Relaxed point defects in Ru2Ge3 (Pbcn)

Each is one defect in a periodic cell, named by the atoms that it adds and removes. Nearby atoms may have rearranged, and its site needn't be the most stable one. Unless it was free, the lattice is the bulk crystal's, which may come from another functional.

One interstitial O atom (Ge48ORu32), relaxed in r2SCAN with the lattice free:
81
Lattice="-0.0104 9.2679 5.6956 0.026 -9.3148 5.7722 11.4887 0.001 -5.7182" pbc="T T T"
Ru 11.485 0.384 -4.267
Ge 9.476 -0.632 -3.345
Ge 10.619 2.004 -2.655
Ge 9.999 -3.683 -2.263
Ge 7.276 0.935 -2.307
Ru 8.705 -1.776 -1.353
Ru 5.814 -0.728 -1.374
Ru 8.56 2.874 -1.394
Ru 11.469 3.92 -1.446
Ge 4.262 1.013 -0.625
Ge 7.773 -4.05 -0.466
Ge 9.487 0.601 -0.518
Ge 7.719 5.263 -0.526
Ge 4.944 -2.65 -0.149
Ge 6.588 2.633 0.245
Ge 10.624 7.242 0.241
Ge 10.683 -2.03 0.283
Ge 1.992 -0.645 0.49
Ge 9.883 3.748 0.518
Ge 9.934 -5.58 0.587
Ge 7.364 -0.933 0.594
Ru 2.835 1.691 1.344
Ru 2.918 -2.934 1.419
Ru 5.76 0.658 1.437
Ru 5.752 5.02 1.417
Ru 11.474 5.31 1.43
Ru 8.679 -7.588 1.513
Ru 5.781 -4.264 1.467
Ru 8.616 -2.934 1.512
Ru 11.492 0.398 1.459
Ru 8.643 1.709 1.467
Ru 8.577 6.34 1.473
Ge 4.175 -0.925 2.315
Ge 1.551 3.685 2.287
Ge 7.764 -5.309 2.404
Ge 9.529 -0.65 2.425
Ge 7.745 3.997 2.375
Ge 4.886 -6.679 2.638
Ge 0.868 -2.008 2.647
Ge 4.895 2.582 2.636
Ge 10.576 2.191 2.914
Ge 6.628 -2.636 3.088
Ge 6.63 6.595 3.108
Ge 3.8 -4.019 3.393
Ge 2.004 0.601 3.358
Ge 7.287 0.898 3.425
Ge 3.756 5.199 3.35
Ge 9.975 -3.748 3.45
Ru 2.92 2.87 4.194
Ru 2.926 -6.334 4.266
Ru 0.018 -5.346 4.322
Ru 5.764 -5.106 4.326
Ru 2.852 -1.766 4.274
Ru 5.763 -0.731 4.315
Ru 0.02 -0.43 4.328
Ru 8.576 2.846 4.344
Ru 5.766 4.19 4.285
Ru 2.855 7.364 4.322
Ru 8.683 -1.807 4.374
Ge 1.595 -3.749 5.2
Ge 9.545 0.607 5.206
Ge 4.166 0.851 5.192
Ge 1.569 5.454 5.177
Ge 4.931 -2.689 5.511
Ge 0.836 1.982 5.462
Ge 0.856 -7.275 5.589
Ge 6.606 2.57 5.944
Ge 3.79 3.979 6.182
Ge 3.761 -5.306 6.281
Ge 7.355 -0.951 6.295
Ge 2.033 -0.644 6.275
Ru 2.802 1.847 7.016
Ru 0.034 -4 7.183
Ru 2.952 -2.934 7.152
Ru 5.771 0.635 7.162
Ge 1.659 3.836 7.999
Ge 4.326 -1.069 8.052
Ge 0.909 -2.106 8.439
Ge 1.653 0.949 8.977
O 3.112 -0.134 9.214
Ru 0.015 -0.518 10.078
